Relaxed surfaces of Rh2Sb4CdCu2Mg3 (Pm)

Miller indices refer to the conventional cell with roughly a = 17.5 Å, b = 4.4 Å, c = 6.2 Å, beta = 90.0°. A slab's termination, or an adsorbate's site, needn't be the most stable one. Unless it was free, the lattice is the bulk crystal's, which may come from another functional.

A (100) slab (2 Cd, 4 Cu, 6 Mg, 4 Rh and 8 Sb atoms), relaxed in r2SCAN+rVV10 with the first 12 atoms held:
24
Lattice="4.3693 0 0 0 6.2289 0 0 0 29.6751" pbc="T T F"
Mg 0 1.553 11.589
Cu 2.185 3.127 11.585
Sb 0 4.684 11.577
Sb 2.185 1.561 13.746
Rh 0 0.007 13.752
Mg 2.185 4.701 13.753
Mg 0 1.559 15.918
Cu 2.185 3.12 15.918
Sb 0 4.671 15.919
Rh 0 0.008 18.089
Sb 2.185 1.556 18.09
Mg 2.185 4.697 18.078
Sb 0 4.732 7.142
Cd 0 1.725 7.268
Cu 2.185 3.305 7.306
Sb 2.185 1.547 9.439
Mg 2.185 4.716 9.43
Rh 0 6.222 9.379
Mg 0 1.556 20.278
Cu 2.185 3.119 20.28
Sb 0 4.695 20.268
Rh 0 0.034 22.358
Sb 2.185 1.498 22.467
Cd 2.185 4.544 22.629

A (100) slab (4 Cd, 8 Cu, 12 Mg, 8 Rh and 16 Sb atoms), relaxed in r2SCAN+rVV10 with the first 30 atoms held:
48
Lattice="4.3693 0 0 0 12.4579 0 0 0 31.9101" pbc="T T F"
Mg 0 1.553 11.589
Cu 2.185 3.127 11.585
Sb 0 4.684 11.577
Mg 0 7.782 11.589
Cu 2.185 9.356 11.585
Sb 0 10.913 11.577
Sb 2.185 1.561 13.746
Sb 2.185 7.79 13.746
Rh 0 0.007 13.752
Mg 2.185 4.701 13.753
Rh 0 6.236 13.752
Mg 2.185 10.93 13.753
Mg 0 1.559 15.918
Cu 2.185 3.12 15.918
Sb 0 4.671 15.919
Mg 0 7.788 15.918
Cu 2.185 9.349 15.918
Sb 0 10.9 15.919
Rh 0 0.008 18.089
Sb 2.185 1.556 18.09
Mg 2.185 4.697 18.078
Rh 0 6.237 18.089
Sb 2.185 7.785 18.09
Mg 2.185 10.926 18.078
Sb 0 4.682 20.242
Sb 0 10.911 20.242
Mg 0 1.538 20.265
Cu 2.185 3.11 20.253
Mg 0 7.767 20.265
Cu 2.185 9.339 20.253
Cu 2.185 3.447 7.249
Sb 0 4.844 7.176
Cd 0 1.96 7.509
Sb 2.185 1.441 9.387
Mg 2.185 4.773 9.441
Rh 0 6.27 9.392
Sb 2.185 7.815 9.428
Mg 2.185 10.824 9.389
Rh 0 0.043 9.49
Sb 2.185 1.571 22.434
Rh 0 6.243 22.386
Sb 2.185 7.63 22.428
Cd 2.185 10.893 22.429
Rh 0 0.037 22.487
Cd 2.185 4.495 22.629
Cd 0 8.261 24.299
Cu 2.185 9.752 24.732
Sb 0 11.125 24.789

A (001) slab (4 Cd, 8 Cu, 12 Mg, 8 Rh and 16 Sb atoms), relaxed in r2SCAN+rVV10 with the first 20 atoms held:
48
Lattice="4.3693 0 0 0 17.4873 0 0 0 26.8565" pbc="T T F"
Sb 2.185 0.061 11.836
Mg 0 2.221 11.848
Sb 2.185 4.396 11.866
Mg 0 6.568 11.869
Sb 2.185 8.74 11.871
Mg 0 10.897 11.863
Sb 2.185 13.044 11.863
Cd 0 15.296 11.908
Cu 2.185 2.233 13.42
Cu 2.185 6.567 13.43
Cu 2.185 10.9 13.438
Cu 2.185 15.258 13.419
Cd 2.185 0.001 14.896
Sb 0 2.244 14.991
Mg 2.185 4.408 15.007
Sb 0 6.567 14.981
Mg 2.185 8.733 15.011
Sb 0 10.909 14.995
Mg 2.185 13.07 14.997
Sb 0 15.253 14.995
Cu 2.185 6.598 7.546
Cu 2.185 15.384 7.587
Cd 2.185 0.343 8.686
Sb 0 6.585 8.715
Sb 0 15.247 8.702
Sb 0 2.234 8.789
Mg 2.185 4.248 8.839
Mg 2.185 8.994 8.848
Sb 0 10.941 8.804
Mg 2.185 12.915 8.798
Rh 0 4.412 10.295
Rh 0 8.726 10.304
Rh 0 13.122 10.308
Rh 0 17.468 10.277
Rh 0 4.414 16.567
Rh 0 8.707 16.563
Rh 0 13.126 16.564
Rh 0 17.465 16.563
Mg 0 2.2 17.904
Mg 0 10.907 17.918
Sb 2.185 4.45 18.129
Mg 0 6.564 18.077
Sb 2.185 8.674 18.125
Sb 2.185 13.13 18.146
Cd 0 15.294 18.174
Sb 2.185 17.453 18.156
Cu 2.185 2.218 19.301
Cu 2.185 10.895 19.321

A (10-1) slab (4 Cd, 8 Cu, 12 Mg, 8 Rh and 16 Sb atoms), relaxed in r2SCAN+rVV10 with the first 24 atoms held:
48
Lattice="4.3693 0 0 0 18.564 0 0 0 28.2757" pbc="T T F"
Mg 0 1.577 11.572
Sb 0 10.796 11.584
Cu 2.185 15.421 11.559
Sb 2.185 3.619 12.32
Rh 0 8.226 12.316
Mg 2.185 12.83 12.312
Sb 0 14.888 13.042
Cu 2.185 1.061 13.058
Mg 0 5.665 13.051
Cd 2.185 17.026 13.699
Sb 2.185 7.71 13.782
Rh 0 12.337 13.768
Sb 0 0.543 14.542
Cu 2.185 5.14 14.522
Mg 0 9.745 14.498
Sb 2.185 11.767 15.218
Rh 0 16.489 15.245
Mg 2.185 2.577 15.282
Sb 0 4.619 15.983
Cu 2.185 9.22 15.982
Cd 0 13.874 16.016
Rh 0 2.049 16.729
Mg 2.185 6.65 16.737
Sb 2.185 16.019 16.704
Cd 2.185 16.855 8.333
Cu 2.185 1.021 8.603
Sb 0 2.315 8.706
Cu 2.185 6.959 8.925
Mg 2.185 4.238 9.377
Rh 0 18.333 9.472
Cd 0 15.55 9.947
Sb 0 6.65 10.065
Cu 2.185 11.222 10.336
Rh 0 4.091 10.807
Mg 2.185 8.655 10.947
Sb 2.185 18.113 10.997
Mg 0 18.058 17.388
Sb 0 8.74 17.452
Cu 2.185 13.532 17.6
Sb 2.185 1.554 18.133
Mg 2.185 10.914 18.101
Rh 0 6.163 18.194
Mg 0 3.626 18.841
Sb 0 12.84 18.886
Sb 2.185 5.736 19.612
Rh 0 10.313 19.589
Mg 0 7.738 20.292
Sb 2.185 9.76 20.844

A (011) slab (6 Cd, 12 Cu, 18 Mg, 12 Rh and 24 Sb atoms), relaxed in r2SCAN+rVV10 with the first 24 atoms held:
72
Lattice="7.6086 0 0 0.001 17.4873 0 0 0 23.3637" pbc="T T F"
Sb 1.326 2.234 10.793
Sb 5.116 4.444 10.782
Sb 1.326 6.578 10.792
Sb 5.123 8.747 10.787
Sb 1.315 10.92 10.785
Sb 5.119 13.091 10.784
Sb 1.324 15.243 10.791
Sb 5.095 17.426 10.767
Cu 6.39 2.229 11.676
Rh 2.586 4.394 11.677
Cu 6.405 6.587 11.687
Rh 2.596 8.753 11.684
Cu 6.399 10.92 11.683
Rh 2.597 13.091 11.684
Cu 6.391 15.254 11.677
Rh 2.586 17.473 11.676
Cd 7.599 -0.001 12.524
Cd 3.898 2.191 12.597
Mg 0.073 4.417 12.582
Mg 3.861 6.59 12.571
Mg 0.085 8.754 12.59
Mg 3.866 10.919 12.574
Mg 0.082 13.079 12.588
Mg 3.849 15.266 12.562
Sb 0.041 4.439 7.215
Sb 7.597 17.441 7.153
Sb 3.91 2.212 7.324
Sb 0.058 8.744 7.292
Sb 0.052 13.111 7.297
Sb 3.91 6.56 7.432
Sb 3.902 10.928 7.422
Sb 3.92 15.287 7.4
Cu 1.313 2.217 7.752
Cu 1.341 6.57 8.016
Cu 1.332 10.928 7.999
Cu 1.326 15.286 7.977
Rh 5.117 17.485 8.149
Rh 5.134 4.385 8.151
Rh 5.15 8.747 8.154
Rh 5.149 13.106 8.154
Cd 2.426 0.057 8.906
Cd 6.563 2.186 8.957
Mg 2.528 4.354 8.965
Mg 6.496 6.573 8.977
Mg 2.556 8.755 8.999
Mg 6.491 10.921 8.982
Mg 2.556 13.101 8.994
Mg 6.488 15.298 8.968
Sb 6.346 2.19 14.4
Sb 6.381 6.524 14.404
Sb 2.568 8.734 14.445
Sb 6.368 10.933 14.411
Sb 6.371 15.326 14.394
Sb 2.512 17.458 14.409
Sb 2.55 4.386 14.45
Sb 2.573 13.136 14.454
Rh 0.02 8.73 15.143
Rh 0.023 13.139 15.138
Rh 7.608 0.026 15.226
Cu 3.795 2.147 15.222
Rh 0.007 4.33 15.185
Cu 3.844 6.546 15.169
Cu 3.841 10.935 15.172
Cu 3.85 15.344 15.189
Mg 5.135 8.728 15.931
Mg 5.138 13.14 15.937
Mg 5.105 4.355 15.97
Mg 1.256 6.545 16.002
Mg 1.26 10.934 15.954
Mg 1.253 15.323 16.021
Cd 5.067 -0.001 16.259
Cd 1.3 2.172 16.31
